Relaxed crystal structures

ScZr3CON2 (P4/mmm), relaxed in r2SCAN:
{"group": "P4/mmm", "cell": {"a": 4.589, "c": 4.593}, "sites": [["Sc", "1a", 0, 0, 0], ["Zr", "1c", 0.5, 0.5, 0], ["Zr", "2e", 0, 0.5, 0.5], ["N", "2f", 0, 0.5, 0], ["C", "1b", 0, 0, 0.5], ["O", "1d", 0.5, 0.5, 0.5]]}
